Relaxed structures: C2/c LuNbO4(010) on P63mc CdS(11-20)

2 cells of LuNbO4(010) on 1 of CdS(11-20), with [100] along [0001]; the film is strained by −1.7% and −4.5% in the plane and +2.4% along its normal. The learned potential PET-MAD placed the film on the substrate, for up to three pairs of terminations. DFT then relaxed up to 6 Å on each side of the interface, with the rest of the substrate held and the rest of the film rigid, and the same atoms of each slab alone.

The interface (18 Cd, 16 Lu, 16 Nb, 64 O and 18 S atoms), relaxed in r2SCAN+rVV10:
132
Lattice="6.7608 0 0 0 7.1867 0 0 0 53.76" pbc="T T F"
S 0.743 2.268 6.951
S 4.123 4.918 6.955
Cd 3.047 2.802 7.569
Cd 6.428 4.382 7.569
Cd 6.753 1.165 9.072
Cd 3.371 6.02 9.076
S 4.187 1.238 9.172
S 0.806 5.948 9.172
S 0.809 2.373 11.194
S 4.19 4.813 11.195
Cd 3.357 2.417 11.265
Cd 6.738 4.767 11.265
Cd 0.003 1.198 13.291
S 4.223 1.198 13.291
S 0.842 5.989 13.291
Cd 3.383 5.989 13.291
S 0.842 2.396 15.366
Cd 3.383 2.396 15.366
Cd 0.003 4.791 15.366
S 4.223 4.791 15.366
Cd 0.003 1.198 17.44
S 4.223 1.198 17.44
S 0.842 5.989 17.44
Cd 3.383 5.989 17.44
S 0.828 2.414 19.515
Cd 3.367 2.378 19.504
S 4.211 4.767 19.507
Cd 6.75 4.805 19.504
S 4.222 1.104 21.534
S 0.851 6.086 21.528
Cd 6.74 1.28 21.632
Cd 3.37 5.906 21.621
Cd 3.24 2.445 23.367
Cd 6.648 4.749 23.366
S 4.201 4.701 23.641
S 0.794 2.474 23.667
O 5.706 1.446 25.648
O 2.89 1.651 25.573
O 2.316 5.52 25.639
O 6.268 5.52 25.58
Lu 0.908 1.743 26.466
Lu 4.286 5.352 26.463
Nb 4.309 1.693 26.756
Nb 0.917 5.39 26.762
O 4.374 3.484 27.46
O 0.83 3.602 27.474
O 0.971 7.11 27.601
O 4.194 7.168 27.601
O 6.047 1.658 28.286
O 2.505 1.848 28.25
O 2.682 5.236 28.268
O 5.891 5.438 28.266
Nb 2.59 3.539 29.099
Nb 5.973 7.137 29.127
Lu 5.972 3.55 29.309
Lu 2.593 7.139 29.331
O 4.035 3.241 30.213
O 1.15 3.845 30.215
O 4.535 0.253 30.255
O 0.648 6.835 30.255
O 2.314 1.463 31.044
O 6.25 2.035 31.046
O 5.694 5.056 31.044
O 2.87 5.628 31.046
Lu 4.282 1.747 31.964
Lu 0.902 5.34 31.964
Nb 0.902 1.746 32.196
Nb 4.282 5.34 32.196
O 0.782 0.056 33.057
O 1.022 3.437 33.052
O 4.162 3.649 33.057
O 4.403 7.031 33.052
O 2.713 1.64 33.721
O 5.853 1.853 33.716
O 6.093 5.234 33.721
O 2.473 5.446 33.716
Nb 5.971 3.543 34.577
Nb 2.591 7.136 34.577
Lu 2.591 3.545 34.809
Lu 5.972 7.139 34.809
O 1.179 0.237 35.727
O 0.623 3.259 35.728
O 4.559 3.831 35.727
O 4.003 6.852 35.728
O 5.694 1.463 36.528
O 2.87 2.035 36.529
O 2.314 5.056 36.528
O 6.25 5.628 36.529
Lu 0.902 1.747 37.448
Lu 4.282 5.34 37.448
Nb 4.282 1.746 37.679
Nb 0.902 5.34 37.679
O 4.162 0.056 38.54
O 4.403 3.437 38.535
O 0.782 3.649 38.54
O 1.022 7.031 38.535
O 6.093 1.64 39.204
O 2.473 1.853 39.199
O 2.713 5.234 39.204
O 5.853 5.446 39.199
Nb 2.591 3.543 40.06
Nb 5.971 7.136 40.06
Lu 5.972 3.545 40.293
Lu 2.591 7.139 40.293
O 4.559 0.237 41.21
O 4.003 3.259 41.211
O 1.179 3.831 41.21
O 0.623 6.852 41.211
O 2.326 1.441 42.068
O 6.233 2.054 42.07
O 5.706 5.034 42.068
O 2.853 5.648 42.07
Lu 4.279 1.748 42.965
Lu 0.899 5.341 42.965
Nb 0.9 1.746 43.202
Nb 4.28 5.34 43.202
O 0.764 0.046 44.027
O 1.031 3.447 44.026
O 4.145 3.64 44.027
O 4.411 7.04 44.026
O 2.654 1.64 44.796
O 5.903 1.854 44.798
O 6.034 5.233 44.796
O 2.522 5.447 44.798
Lu 2.584 3.544 45.744
Nb 5.968 3.544 45.679
Nb 2.587 7.137 45.679
Lu 5.964 7.137 45.744
O 0.685 3.513 46.752
O 4.487 3.579 46.751
O 4.065 7.106 46.752
O 1.107 7.172 46.751

The strained slab of C2/c LuNbO4(010) alone (16 Lu, 16 Nb and 64 O atoms), relaxed in r2SCAN+rVV10:
96
Lattice="6.7608 0 0 0 7.1867 0 0 0 34.56" pbc="T T F"
O 5.775 1.705 6.717
O 2.796 1.794 6.717
O 2.394 5.298 6.717
O 6.176 5.388 6.717
Lu 0.905 1.749 7.737
Lu 4.285 5.343 7.737
Nb 4.285 1.749 7.769
Nb 0.905 5.343 7.769
O 4.205 0.058 8.657
O 4.366 3.441 8.658
O 0.825 3.651 8.657
O 0.985 7.034 8.658
O 6.121 1.649 9.426
O 2.45 1.849 9.426
O 2.741 5.242 9.426
O 5.831 5.443 9.426
Nb 2.596 3.546 10.26
Nb 5.976 7.139 10.26
Lu 5.976 3.546 10.461
Lu 2.596 7.139 10.461
O 4.534 0.263 11.373
O 4.038 3.238 11.375
O 1.153 3.856 11.373
O 0.658 6.831 11.375
O 2.318 1.464 12.196
O 6.255 2.036 12.198
O 5.698 5.058 12.196
O 2.874 5.63 12.198
Lu 4.286 1.748 13.116
Lu 0.906 5.341 13.116
Nb 0.906 1.748 13.348
Nb 4.286 5.341 13.348
O 0.786 0.057 14.209
O 1.027 3.439 14.204
O 4.166 3.65 14.209
O 4.407 7.032 14.204
O 2.717 1.642 14.873
O 5.858 1.854 14.868
O 6.098 5.235 14.873
O 2.477 5.447 14.868
Nb 5.975 3.544 15.729
Nb 2.595 7.137 15.729
Lu 2.596 3.547 15.961
Lu 5.976 7.14 15.961
O 1.183 0.239 16.879
O 0.627 3.26 16.88
O 4.563 3.832 16.879
O 4.007 6.853 16.88
O 5.698 1.464 17.68
O 2.874 2.036 17.681
O 2.318 5.058 17.68
O 6.255 5.63 17.681
Lu 0.906 1.748 18.6
Lu 4.286 5.341 18.6
Nb 4.286 1.748 18.831
Nb 0.906 5.341 18.831
O 4.166 0.057 19.692
O 4.407 3.439 19.687
O 0.786 3.65 19.692
O 1.027 7.032 19.687
O 6.098 1.642 20.356
O 2.477 1.854 20.351
O 2.717 5.235 20.356
O 5.858 5.447 20.351
Nb 2.595 3.544 21.212
Nb 5.975 7.137 21.212
Lu 5.976 3.547 21.445
Lu 2.596 7.14 21.445
O 4.563 0.239 22.362
O 4.007 3.26 22.363
O 1.183 3.832 22.362
O 0.627 6.853 22.363
O 2.33 1.442 23.22
O 6.237 2.056 23.222
O 5.71 5.036 23.22
O 2.857 5.649 23.222
Lu 4.284 1.749 24.117
Lu 0.903 5.342 24.117
Nb 0.904 1.748 24.354
Nb 4.284 5.341 24.354
O 0.769 0.048 25.179
O 1.035 3.448 25.178
O 4.149 3.641 25.179
O 4.415 7.042 25.178
O 2.658 1.641 25.948
O 5.907 1.855 25.95
O 6.039 5.235 25.948
O 2.527 5.449 25.95
Nb 5.972 3.545 26.831
Nb 2.591 7.139 26.831
Lu 2.588 3.545 26.896
Lu 5.969 7.138 26.896
O 0.689 3.514 27.904
O 4.492 3.58 27.903
O 4.069 7.108 27.904
O 1.111 7.173 27.903
